Relaxed crystal structures

Bi4Th3O8S4 (I4/mmm), relaxed in r2SCAN+rVV10:
{"group": "I4/mmm", "cell": {"a": 3.952, "c": 44.645}, "sites": [["Th", "2a", 0, 0, 0], ["Th", "4e", 0, 0, 0.4374], ["O", "8g", 0, 0.5, 0.0313], ["O", "8g", 0, 0.5, 0.0937], ["Bi", "4e", 0, 0, 0.1218], ["Bi", "4e", 0, 0, 0.2915], ["S", "4e", 0, 0, 0.3475], ["S", "4e", 0, 0, 0.2165]]}
